Relaxed structures: P4/mbm Ta3B2(100) on R3m InGaZnO4(11-20)

5 cells of Ta3B2(100) on 2 of InGaZnO4(11-20), with [012] along [1-10-1]; the film is strained by +0.5% and −3.4% in the plane and +0.8% along its normal. The learned potential PET-MAD placed the film on the substrate, for up to three pairs of terminations. DFT then relaxed up to 6 Å on each side of the interface, with the rest of the substrate held and the rest of the film rigid, and the same atoms of each slab alone.

The interface (40 B, 22 Ga, 22 In, 88 O, 60 Ta and 22 Zn atoms), relaxed in r2SCAN+rVV10:
254
Lattice="1.911 8.5737 0 -11.4659 0 0 0 0 43.2" pbc="T T F"
O -7.577 4.18 6.658
O -1.844 4.18 6.658
O -7.63 7.833 6.688
O -1.897 7.833 6.688
O -5.42 2.14 6.768
O 0.313 2.14 6.768
O -9.683 5.733 6.801
O -3.95 5.733 6.801
In -9.531 3.436 6.916
In -3.798 3.436 6.916
Ga -7.837 6.018 6.93
Ga -2.104 6.018 6.93
Zn -11.1 0.28 7.027
Zn -5.367 0.28 7.027
O -8.553 2 8.329
O -2.82 2 8.329
In -6.665 3.05 8.329
In -0.932 3.05 8.329
O -4.706 8.067 8.297
O 1.027 8.067 8.297
Zn -6.638 8.566 8.31
Zn -0.905 8.566 8.31
Ga -4.809 6.088 8.41
Ga 0.924 6.088 8.41
O -6.696 6.097 8.473
O -0.963 6.097 8.473
O -4.853 4.138 8.642
O 0.88 4.138 8.642
O -7.597 8.072 10.023
O -1.864 8.072 10.023
O -5.755 1.94 10.059
O -0.022 1.94 10.059
In -9.554 2.963 10.085
In -3.821 2.963 10.085
O -7.678 4.095 10.053
O -1.945 4.095 10.053
Ga -7.65 6.053 10.09
Ga -1.917 6.053 10.09
O -9.55 6.177 10.067
O -3.817 6.177 10.067
Zn -9.534 8.552 10.079
Zn -3.801 8.552 10.079
Zn -8.599 0.006 11.715
Zn -2.867 0.006 11.715
O -8.599 1.974 11.715
O -2.867 1.974 11.715
In -6.688 3.033 11.715
In -0.956 3.033 11.715
O -10.51 4.107 11.715
O -4.777 4.107 11.715
O -6.688 6.074 11.715
Ga -4.777 6.055 11.715
O -0.956 6.074 11.715
Ga 0.956 6.055 11.715
O -4.777 8.024 11.715
O 0.956 8.024 11.715
Zn -5.733 0.006 13.37
Zn 0 0.006 13.37
O -5.733 1.974 13.37
O 0 1.974 13.37
In -9.555 3.033 13.37
In -3.822 3.033 13.37
O -7.644 4.107 13.37
O -1.911 4.107 13.37
O -9.555 6.074 13.37
Ga -7.644 6.055 13.37
O -3.822 6.074 13.37
Ga -1.911 6.055 13.37
O -7.644 8.024 13.37
O -1.911 8.024 13.37
Zn -8.599 0.006 15.025
Zn -2.867 0.006 15.025
O -8.599 1.974 15.025
O -2.867 1.974 15.025
In -6.688 3.033 15.025
In -0.956 3.033 15.025
O -10.51 4.107 15.025
O -4.777 4.107 15.025
O -6.688 6.074 15.025
Ga -4.777 6.055 15.025
O -0.956 6.074 15.025
Ga 0.956 6.055 15.025
O -4.777 8.024 15.025
O 0.956 8.024 15.025
Zn -5.733 0.006 16.68
Zn 0 0.006 16.68
O -5.733 1.974 16.68
O 0 1.974 16.68
In -9.555 3.033 16.68
In -3.822 3.033 16.68
O -7.644 4.107 16.68
O -1.911 4.107 16.68
O -9.555 6.074 16.68
Ga -7.644 6.055 16.68
O -3.822 6.074 16.68
Ga -1.911 6.055 16.68
O -7.644 8.024 16.68
O -1.911 8.024 16.68
Zn -8.599 0.006 18.335
Zn -2.867 0.006 18.335
O -8.599 1.974 18.335
O -2.867 1.974 18.335
In -6.688 3.033 18.335
In -0.956 3.033 18.335
O -10.51 4.107 18.335
O -4.777 4.107 18.335
O -6.688 6.074 18.335
Ga -4.777 6.055 18.335
O -0.956 6.074 18.335
Ga 0.956 6.055 18.335
O -4.777 8.024 18.335
O 0.956 8.024 18.335
O -3.706 6.094 19.836
O -5.622 1.892 19.88
Zn -3.682 8.509 19.891
Zn -0.009 0.046 19.998
O -0.008 2.007 20.03
In -3.747 3.047 20.027
In -9.575 3.06 19.971
O -7.63 4.057 20.019
O -9.571 6.012 19.996
Ga -7.673 6.014 19.958
O -7.693 7.991 19.957
O -1.834 4.147 20.05
Ga -1.8 6.067 20.094
O -1.771 8.021 20.112
Ga -4.737 6.045 21.378
O -4.826 8.066 21.445
O -8.652 1.859 21.541
In -6.652 2.626 21.511
O -4.943 4.117 21.502
O -2.772 2.072 21.643
O -6.65 6.2 21.573
Zn -6.773 8.458 21.646
Zn -2.676 0.16 21.693
In -0.952 3.084 21.744
O -10.447 4.062 21.744
Ga 1.068 6.055 21.713
O 1.094 8.04 21.736
O -0.81 6.053 21.766
O -3.355 6.156 22.58
O -7.286 3.721 23.147
O -9.118 6.166 23.126
In -9.377 2.889 23.227
Ga -7.331 5.572 23.183
Zn -4.002 8.005 23.16
O -5.656 1.685 23.352
O 0.006 1.933 23.428
Ga -1.758 6.005 23.47
Zn 1.873 8.413 23.539
In -4.786 3.885 23.601
O -7.295 8.534 23.614
O -1.346 8.535 23.652
O -1.607 3.977 23.759
B -0.477 1.827 24.766
B -3.193 0.474 24.87
B -6.658 5.693 25.096
B -4.045 7.427 25.126
Ta -5.667 1.109 25.223
Ta -2.727 2.889 25.206
B -9.519 3.908 25.171
Ta -9.107 6.228 25.246
Ta -6.34 7.967 25.218
Ta -0.261 4.567 25.276
Ta -0.992 0.042 26.145
Ta -7.243 3.578 26.092
Ta -4.567 5.262 26.134
Ta -1.881 6.913 26.126
Ta -9.863 1.813 26.198
B -7.586 1.245 26.593
B -4.919 2.956 26.61
B -2.249 4.665 26.647
B 0.44 6.367 26.651
B -8.325 8.077 26.668
Ta -3.563 0.951 27.126
Ta -0.881 2.666 27.168
Ta -9.692 4.387 27.331
Ta -7.029 6.111 27.29
Ta -4.343 7.823 27.323
B -11.009 0.649 27.93
B -8.332 2.374 27.904
B -5.669 4.076 27.892
B -3.003 5.801 27.907
B -0.327 7.504 27.907
Ta -3.346 3.466 28.349
Ta -8.694 0.041 28.382
Ta -6.015 1.764 28.358
Ta -0.679 5.184 28.375
Ta -9.456 6.895 28.399
Ta -1.623 0.89 29.225
Ta -2.374 7.751 29.242
Ta -10.417 2.599 29.253
Ta -7.729 4.314 29.261
Ta -5.056 6.019 29.256
B -3.941 1.508 29.668
B -1.271 3.219 29.683
B -10.067 4.938 29.714
B -7.382 6.653 29.706
B -4.703 8.372 29.705
Ta -10.647 0.098 30.375
Ta -7.971 1.812 30.375
Ta -5.296 3.527 30.375
Ta -2.62 5.242 30.375
Ta 0.055 6.957 30.375
B -3.203 0.394 31.049
B -0.528 2.108 31.049
B -9.318 3.823 31.049
B -6.643 5.538 31.049
B -3.968 7.253 31.049
Ta -5.521 1.011 31.469
Ta -2.845 2.726 31.469
Ta -0.17 4.44 31.469
Ta -8.96 6.155 31.469
Ta -6.285 7.87 31.469
Ta -1.129 0.157 32.373
Ta -9.92 1.872 32.373
Ta -7.244 3.587 32.373
Ta -4.569 5.302 32.373
Ta -1.894 7.016 32.373
B -7.604 1.258 32.78
B -4.928 2.973 32.78
B -2.253 4.688 32.78
B 0.422 6.402 32.78
B -8.368 8.117 32.78
Ta -3.571 0.946 33.478
Ta -0.895 2.661 33.478
Ta -9.686 4.376 33.478
Ta -7.01 6.091 33.478
Ta -4.335 7.805 33.478
B -11.045 0.697 34.203
B -8.37 2.411 34.203
B -5.694 4.126 34.203
B -3.019 5.841 34.203
B -0.343 7.556 34.203
Ta -8.737 0.085 34.544
Ta -6.061 1.8 34.544
Ta -3.386 3.514 34.544
Ta -0.711 5.229 34.544
Ta -9.501 6.944 34.544
Ta -1.645 0.925 35.497
Ta -10.436 2.64 35.497
Ta -7.761 4.355 35.497
Ta -5.085 6.069 35.497
Ta -2.41 7.784 35.497
B -3.998 1.576 35.694
B -1.323 3.291 35.694
B -10.114 5.006 35.694
B -7.438 6.721 35.694
B -4.763 8.435 35.694
Ta -7.897 1.665 36.557
Ta -5.221 3.379 36.557
Ta -2.546 5.094 36.557
Ta 0.129 6.809 36.557
Ta -8.661 8.524 36.557

The strained slab of P4/mbm Ta3B2(100) alone (40 B and 60 Ta atoms), relaxed in r2SCAN+rVV10:
100
Lattice="1.911 8.5737 0 -11.4659 0 0 0 0 25.6" pbc="T T F"
B -3.147 0.477 7.04
B -0.472 2.192 7.04
B -9.262 3.907 7.04
B -6.587 5.622 7.04
B -3.911 7.336 7.04
Ta -5.379 0.982 7.277
Ta -2.704 2.696 7.277
Ta -0.028 4.411 7.277
Ta -8.819 6.126 7.277
Ta -6.144 7.841 7.277
Ta -1.039 0.159 8.036
Ta -9.829 1.874 8.036
Ta -7.154 3.589 8.036
Ta -4.479 5.304 8.036
Ta -1.803 7.018 8.036
B -7.497 1.255 8.546
B -4.822 2.97 8.546
B -2.146 4.684 8.546
B 0.529 6.399 8.546
B -8.261 8.114 8.546
Ta -3.502 0.999 9.255
Ta -0.827 2.714 9.255
Ta -9.618 4.429 9.255
Ta -6.942 6.143 9.255
Ta -4.267 7.858 9.255
B -10.941 0.693 9.831
B -8.265 2.407 9.831
B -5.59 4.122 9.831
B -2.915 5.837 9.831
B -0.239 7.551 9.831
Ta -8.641 0.108 10.327
Ta -5.965 1.823 10.327
Ta -3.29 3.537 10.327
Ta -0.615 5.252 10.327
Ta -9.405 6.967 10.327
Ta -1.54 0.919 11.21
Ta -10.331 2.633 11.21
Ta -7.655 4.348 11.21
Ta -4.98 6.063 11.21
Ta -2.304 7.778 11.21
B -3.878 1.556 11.663
B -1.202 3.271 11.663
B -9.993 4.985 11.663
B -7.317 6.7 11.663
B -4.642 8.415 11.663
Ta -10.572 0.138 12.337
Ta -7.897 1.853 12.337
Ta -5.221 3.567 12.337
Ta -2.546 5.282 12.337
Ta 0.13 6.997 12.337
B -3.129 0.434 13.012
B -0.453 2.149 13.012
B -9.244 3.863 13.012
B -6.569 5.578 13.012
B -3.893 7.293 13.012
Ta -5.446 1.051 13.431
Ta -2.771 2.766 13.431
Ta -0.095 4.48 13.431
Ta -8.886 6.195 13.431
Ta -6.21 7.91 13.431
Ta -1.055 0.197 14.335
Ta -9.845 1.912 14.335
Ta -7.17 3.627 14.335
Ta -4.495 5.342 14.335
Ta -1.819 7.056 14.335
B -7.529 1.298 14.743
B -4.854 3.013 14.743
B -2.178 4.728 14.743
B 0.497 6.443 14.743
B -8.293 8.157 14.743
Ta -3.496 0.987 15.441
Ta -0.821 2.701 15.441
Ta -9.611 4.416 15.441
Ta -6.936 6.131 15.441
Ta -4.26 7.845 15.441
B -10.97 0.737 16.165
B -8.295 2.451 16.165
B -5.62 4.166 16.165
B -2.944 5.881 16.165
B -0.269 7.596 16.165
Ta -8.662 0.125 16.506
Ta -5.987 1.84 16.506
Ta -3.312 3.554 16.506
Ta -0.636 5.269 16.506
Ta -9.427 6.984 16.506
Ta -1.571 0.965 17.459
Ta -10.361 2.68 17.459
Ta -7.686 4.395 17.459
Ta -5.011 6.109 17.459
Ta -2.335 7.824 17.459
B -3.924 1.617 17.656
B -1.248 3.331 17.656
B -10.039 5.046 17.656
B -7.364 6.761 17.656
B -4.688 8.475 17.656
Ta -7.822 1.705 18.519
Ta -5.147 3.419 18.519
Ta -2.471 5.134 18.519
Ta 0.204 6.849 18.519
Ta -8.587 8.564 18.519
